Relaxed structures: WRu4Al3

In WRu4Al3, every Ru atom was replaced by Co, Ni or Rh. Each began in the structure of WRu4Al3, and the atoms and the lattice relaxed within its symmetry.

WCo4Al3 (I4/mmm), spin-polarized, relaxed in r2SCAN:
{"group": "I4/mmm", "cell": {"a": 4.103, "c": 11.45}, "sites": [["Al", "2b", 0, 0, 0.5], ["Al", "4e", 0, 0, 0.2508], ["Co", "8g", 0, 0.5, 0.1236], ["W", "2a", 0, 0, 0]]}

WNi4Al3 (I4/mmm), relaxed in PBEsol:
{"group": "I4/mmm", "cell": {"a": 4.182, "c": 11.22}, "sites": [["Al", "2b", 0, 0, 0.5], ["Al", "4e", 0, 0, 0.2488], ["Ni", "8g", 0, 0.5, 0.1212], ["W", "2a", 0, 0, 0]]}

WRh4Al3 (I4/mmm), unstable to distortion according to a learned potential, relaxed in PBEsol:
{"group": "I4/mmm", "cell": {"a": 4.377, "c": 11.555}, "sites": [["Al", "2b", 0, 0, 0.5], ["Al", "4e", 0, 0, 0.251], ["Rh", "8g", 0, 0.5, 0.1249], ["W", "2a", 0, 0, 0]]}

WNi4Al3 (I4/mmm), held on the lattice of WRu4Al3, relaxed in r2SCAN:
{"group": "I4/mmm", "cell": {"a": 4.263, "c": 12.032}, "sites": [["Al", "2b", 0, 0, 0.5], ["Al", "4e", 0, 0, 0.2464], ["Ni", "8g", 0, 0.5, 0.1166], ["W", "2a", 0, 0, 0]]}

WNi4Al3 (I4/mmm), held on the lattice of WRu4Al3, relaxed in PBEsol:
{"group": "I4/mmm", "cell": {"a": 4.251, "c": 11.996}, "sites": [["Al", "2b", 0, 0, 0.5], ["Al", "4e", 0, 0, 0.2457], ["Ni", "8g", 0, 0.5, 0.117], ["W", "2a", 0, 0, 0]]}
